Relaxed crystal structures

TaReSi (Ima2), relaxed in PBE:
{"group": "Ima2", "cell": {"a": 7.01, "b": 11.577, "c": 6.708}, "sites": [["Ta", "4b", 0.25, 0.1953, 0.0399], ["Ta", "4b", 0.25, 0.5035, 0.1568], ["Ta", "4b", 0.25, 0.7859, 0.035], ["Re", "8c", 0.0339, 0.1269, 0.3714], ["Re", "4a", 0, 0, -0.0059], ["Si", "8c", 0.0044, 0.3324, 0.2428], ["Si", "4b", 0.25, 0.9736, 0.2578]]}

Ta5Si2B (Fmmm), relaxed in PBE:
{"group": "Fmmm", "cell": {"a": 9.141, "b": 9.027, "c": 11.719}, "sites": [["Ta", "8e", 0.25, 0.25, 0], ["Ta", "16n", 0.1581, 0, 0.1439], ["Ta", "16m", 0, 0.3252, 0.1446], ["Si", "8f", 0.25, 0.25, 0.25], ["Si", "8g", 0.3712, 0, 0], ["B", "8h", 0, 0.1171, 0]]}

Ta6OsSi2 (I4/mcm), relaxed in PBE:
{"group": "I4/mcm", "cell": {"a": 6.294, "c": 15.295}, "sites": [["Ta", "8h", 0.161, 0.661, 0], ["Ta", "16l", 0.1584, 0.6584, 0.3348], ["Os", "4a", 0, 0, 0.25], ["Si", "8f", 0, 0, 0.0836]]}

Ta4OsSi (P4/mcc), no spin, relaxed in PBE:
{"group": "P4/mcc", "cell": {"a": 6.341, "c": 5.099}, "sites": [["Ta", "8m", 0.1621, 0.6549, 0], ["Os", "2a", 0, 0, 0.25], ["Si", "2c", 0.5, 0.5, 0.25]]}

Ta6IrSi2 (I4/mcm), relaxed in PBE:
{"group": "I4/mcm", "cell": {"a": 6.294, "c": 15.258}, "sites": [["Ta", "8h", 0.163, 0.663, 0], ["Ta", "16l", 0.1571, 0.6571, 0.3346], ["Ir", "4a", 0, 0, 0.25], ["Si", "8f", 0, 0, 0.0838]]}

Ta6OsSi2 (C2/c), relaxed in PBE:
{"group": "C2/c", "cell": {"a": 8.079, "b": 6.275, "c": 15.291, "beta": 128.68}, "sites": [["Ta", "8f", 0.158, 0.6589, 0.052], ["Ta", "8f", 0.1611, 0.6597, 0.3885], ["Ta", "8f", 0.1598, 0.6588, 0.7208], ["Os", "4e", 0, 0.0018, 0.25], ["Si", "8f", 0.0012, 0.0007, 0.0852]]}

Ta4W2OsSi2 (I4/mcm), no spin, relaxed in PBE:
{"group": "I4/mcm", "cell": {"a": 6.232, "c": 15.101}, "sites": [["W", "8h", 0.1622, 0.6622, 0], ["Ta", "16l", 0.16, 0.66, 0.3368], ["Os", "4a", 0, 0, 0.25], ["Si", "8f", 0, 0, 0.0809]]}

Ta5OsSi2 (I4/mcm), relaxed in PBE:
{"group": "I4/mcm", "cell": {"a": 6.633, "c": 12.029}, "sites": [["Ta", "4c", 0, 0, 0], ["Ta", "16l", 0.1634, 0.6634, 0.148], ["Os", "4a", 0, 0, 0.25], ["Si", "8h", 0.3692, 0.8692, 0]]}

Ta5IrSi2 (I4/mcm), no spin, relaxed in PBE:
{"group": "I4/mcm", "cell": {"a": 6.674, "c": 11.837}, "sites": [["Ta", "4c", 0, 0, 0], ["Ta", "16l", 0.1627, 0.6627, 0.1487], ["Ir", "4a", 0, 0, 0.25], ["Si", "8h", 0.369, 0.869, 0]]}
